Relaxed structures from a DFT study of the gas-phase silylation Sc(MeCp)3 + SiH4 → Sc(MeCp)2(SiH3) + MeCpH; MeCpH: 1-methylcyclopentadiene

They can include metastable forms and fragments. Learned potentials proposed many of the starting structures.

A free molecule (12 C, 17 H, 1 Sc and 1 Si atoms, singlet), relaxed in ωB97X-D3(BJ):
31
pbc="F F F"
Sc -0.009 -0.133 0.096
C -2.886 1.747 0.592
H -2.494 2.571 -0.021
H -3.61 2.172 1.307
H -3.438 1.06 -0.068
C -1.777 1.039 1.322
C -0.54 1.609 1.722
H -0.231 2.636 1.529
C 0.216 0.614 2.398
H 1.212 0.744 2.823
C -0.55 -0.577 2.418
H -0.249 -1.527 2.86
C -1.775 -0.316 1.75
H -2.585 -1.032 1.594
C 3.187 -0.616 -1.099
H 3.865 -1.205 -1.739
H 3.674 -0.504 -0.118
H 3.084 0.381 -1.554
C 1.851 -1.296 -0.973
C 1.409 -2.099 0.111
H 1.99 -2.332 1.005
C 0.088 -2.543 -0.167
H -0.524 -3.176 0.476
C -0.292 -2.009 -1.421
H -1.254 -2.152 -1.916
C 0.792 -1.237 -1.918
H 0.82 -0.707 -2.87
Si 0.037 1.897 -1.678
H -1.051 1.659 -2.697
H -0.227 3.307 -1.226
H 1.266 2.026 -2.537

The products' complex (18 C, 25 H, 1 Sc and 1 Si atoms, singlet), relaxed in ωB97X-D3(BJ):
45
pbc="F F F"
Sc 0.318 -0.226 0.904
C 3.479 0.53 -0.611
H 3.687 1.188 0.246
H 3.103 1.154 -1.433
H 4.435 0.083 -0.932
C 2.503 -0.556 -0.253
C 1.487 -1.101 -1.082
H 1.212 -0.733 -2.071
C 0.908 -2.21 -0.411
H 0.113 -2.846 -0.798
C 1.535 -2.337 0.846
H 1.309 -3.089 1.602
C 2.508 -1.306 0.95
H 3.172 -1.132 1.798
C -1.328 -0.961 -4.374
H -2.025 -0.391 -5.011
H -1.393 -2.023 -4.653
H -0.312 -0.604 -4.61
C -1.639 -0.76 -2.923
C -1.644 0.597 -2.264
H -2.409 1.259 -2.709
C -1.969 0.295 -0.825
H -2.134 1.062 -0.067
C -2.137 -1.045 -0.688
H -2.43 -1.567 0.226
C -1.934 -1.697 -1.994
H -2.007 -2.773 -2.171
C -1.168 2.597 2.648
H -1.929 2.77 1.874
H -1.597 2.902 3.617
H -0.315 3.257 2.434
C -0.751 1.154 2.709
C -1.576 0.028 2.47
H -2.606 0.068 2.11
C -0.86 -1.148 2.822
H -1.23 -2.173 2.761
C 0.412 -0.748 3.296
H 1.206 -1.41 3.639
C 0.491 0.66 3.2
H 1.35 1.278 3.468
Si 0.652 2.256 -0.143
H 1.136 2.317 -1.57
H 1.637 3.139 0.579
H -0.579 3.12 -0.222
H -0.681 1.124 -2.38
